Relaxed point defects in Nd3BeAlS7 (P63)

Each is one defect in a periodic cell, named by the atoms that it adds and removes. Nearby atoms may have rearranged, and its site needn't be the most stable one. Unless it was free, the lattice is the bulk crystal's, which may come from another functional.

P in place of one S atom (Al4Be4Nd12PS27, charge +1), relaxed in r2SCAN:
48
Lattice="9.7898 0 0 4.8949 8.4782 0 0 0 12.8519" pbc="T T T"
Nd 9.563 3.28 0.004
Nd 7.793 7.123 0.004
Nd 12.061 6.768 0.079
Al 4.968 2.872 0.56
S 6.82 3.773 1.446
S 9.803 5.743 1.438
S 4.911 0.796 1.461
S 3.282 4.028 1.504
S 6.83 7.584 2.747
S 13.183 7.576 2.694
Be 0.212 0.136 2.825
P 9.751 2.313 2.861
Nd 2.836 1.712 3.146
Nd 5.209 5.326 3.222
Nd 6.952 1.528 3.349
Al 9.535 5.591 3.642
S 10.827 3.717 4.136
S 4.823 2.855 4.726
S 7.758 4.755 4.72
S 10.092 7.438 4.76
Be 14.633 8.46 5.77
S 1.619 1.075 5.891
S 4.96 6.461 5.918
S 7.916 0.851 6.025
Nd 7.75 7.1 6.498
Nd 9.376 3.115 6.595
Nd 12.057 6.69 6.713
Al 4.853 2.83 6.98
S 4.699 0.796 7.925
S 6.708 3.719 7.907
S 3.147 4.016 7.858
S 9.757 5.637 7.936
Be 9.795 0.037 9.006
S 9.641 2.027 9.221
S 13.02 7.398 9.217
S 6.69 7.626 9.156
Nd 6.868 1.429 9.738
Nd 2.642 1.854 9.724
Nd 5.161 5.314 9.732
Al 9.807 5.698 10.194
S 11.509 4.567 11.134
S 7.925 4.825 11.073
S 9.976 7.747 11.119
S 4.878 2.858 11.16
Be 0.037 0.064 12.233
S 8.034 0.961 12.377
S 1.711 1.178 12.389
S 5.046 6.536 12.374

P in place of one S atom (Al4Be4Nd12PS27, charge +3), loosely relaxed in r2SCAN:
48
Lattice="9.7898 0 0 4.8949 8.4782 0 0 0 12.8519" pbc="T T T"
Nd 7.966 7.128 0.092
S 1.458 1.161 0.235
Al 5.104 2.892 0.524
S 9.966 5.575 1.417
S 4.866 0.863 1.486
S 3.501 4.23 1.458
S 6.982 3.619 1.562
Be 0.844 0.067 1.936
S 7.209 7.552 2.804
S 13.754 8.094 2.851
Nd 2.812 2.049 3.004
Nd 5.442 5.403 3.253
Nd 6.729 1.39 3.549
P 9.763 1.478 3.572
Al 9.793 5.599 3.683
S 11.346 4.316 4.647
S 4.794 2.95 4.719
S 7.905 4.78 4.671
S 10.109 7.591 4.683
S 1.189 1.117 5.349
Be 14.35 8.29 5.757
S 5.002 6.379 5.959
S 7.758 0.745 6.25
Nd 7.778 7.165 6.369
Nd 9.299 3.177 6.582
Nd 12.001 6.413 6.561
Al 4.779 2.835 6.964
S 4.48 0.795 7.831
S 6.669 3.648 7.871
S 3.094 3.94 7.936
S 9.644 5.662 7.876
S 6.649 7.665 9.038
Be 14.591 8.444 9.032
S 12.971 7.23 9.23
S 9.576 1.97 9.253
Nd 6.781 1.249 9.564
Nd 2.611 1.852 9.721
Nd 5.207 5.284 9.673
Al 9.708 5.675 10.111
S 7.82 4.894 11.042
S 4.894 2.811 11.133
S 11.337 4.398 11.061
S 9.944 7.7 11.066
S 7.892 0.836 12.268
Be 9.697 0.024 12.358
S 5.155 6.546 12.405
Nd 12.108 6.542 12.638
Nd 9.25 3.246 12.691

P in place of one S atom (Al4Be4Nd12PS27, atomic moments summing to 0.5 μB), loosely relaxed in r2SCAN:
48
Lattice="9.7898 0 0 4.8949 8.4782 0 0 0 12.8519" pbc="T T T"
Nd 9.512 3.268 0.063
Nd 12.081 6.67 0.06
Nd 7.825 7.156 0.063
Al 4.922 2.823 0.549
S 4.718 0.783 1.478
S 6.789 3.662 1.484
S 3.259 4.02 1.482
S 9.818 5.714 1.509
Be 4.926 8.472 2.641
S 13.04 7.341 2.694
S 6.737 7.598 2.72
P 9.569 2.082 2.808
Nd 2.656 1.837 3.203
Nd 6.822 1.314 3.345
Nd 5.212 5.284 3.26
Al 9.773 5.671 3.764
S 4.851 2.839 4.733
S 11.413 4.452 4.697
S 7.897 4.84 4.697
S 9.989 7.686 4.749
Be 9.75 0.008 5.729
S 1.61 1.157 5.837
S 5.039 6.494 5.919
S 7.943 0.858 5.996
Nd 9.45 3.206 6.492
Nd 12.048 6.595 6.51
Nd 7.79 7.157 6.486
Al 4.87 2.836 6.986
S 4.67 0.811 7.943
S 6.744 3.696 7.9
S 3.216 4.018 7.943
S 9.77 5.673 7.939
Be 9.781 0.016 8.948
S 9.636 2.012 9.133
S 13.03 7.35 9.124
S 6.697 7.638 9.135
Nd 6.883 1.363 9.697
Nd 2.627 1.874 9.727
Nd 5.194 5.303 9.714
Al 9.794 5.682 10.193
S 4.906 2.832 11.145
S 11.462 4.506 11.143
S 7.925 4.827 11.116
S 9.993 7.715 11.141
Be 0.024 0.039 12.194
S 8.014 0.911 12.368
S 1.67 1.18 12.373
S 5.075 6.517 12.358

P in place of one S atom (Al4Be4Nd12PS27, charge +2, atomic moments summing to 0.5 μB), loosely relaxed in r2SCAN:
48
Lattice="9.7898 0 0 4.8949 8.4782 0 0 0 12.8519" pbc="T T T"
Nd 7.906 7.052 0.046
Al 4.933 2.884 0.568
S 4.706 0.855 1.515
S 6.848 3.654 1.505
S 9.885 5.587 1.482
S 3.34 4.157 1.57
Be 0.797 0.07 1.751
S 13.584 8.011 2.549
S 7.083 7.548 2.741
P 9.436 1.492 2.949
Nd 2.7 1.939 3.298
Nd 5.379 5.388 3.27
Nd 6.643 1.392 3.469
Al 9.757 5.633 3.745
S 11.375 4.404 4.679
S 7.903 4.764 4.69
S 10.031 7.647 4.72
S 4.811 2.966 4.775
Be 9.721 0.01 5.688
S 1.591 1.142 5.837
S 5.02 6.492 5.883
S 7.908 0.836 6.043
Nd 12.054 6.551 6.543
Nd 7.764 7.139 6.497
Nd 9.445 3.173 6.556
Al 4.853 2.839 7.019
S 4.622 0.795 7.917
S 6.734 3.686 7.902
S 9.755 5.657 7.925
S 3.174 3.988 7.961
Be 14.658 8.457 8.992
S 9.616 1.978 9.226
S 13.014 7.297 9.158
S 6.692 7.628 9.18
Nd 6.84 1.317 9.641
Nd 2.617 1.86 9.7
Nd 5.192 5.272 9.698
Al 9.761 5.618 10.16
S 11.38 4.378 11.149
S 7.866 4.785 11.059
S 9.976 7.642 11.124
S 4.858 2.796 11.165
Be 14.563 8.428 12.192
S 7.879 0.821 12.271
S 5.077 6.454 12.371
S 1.472 1.05 12.821
Nd 9.294 3.193 12.812
Nd 12.062 6.543 12.778
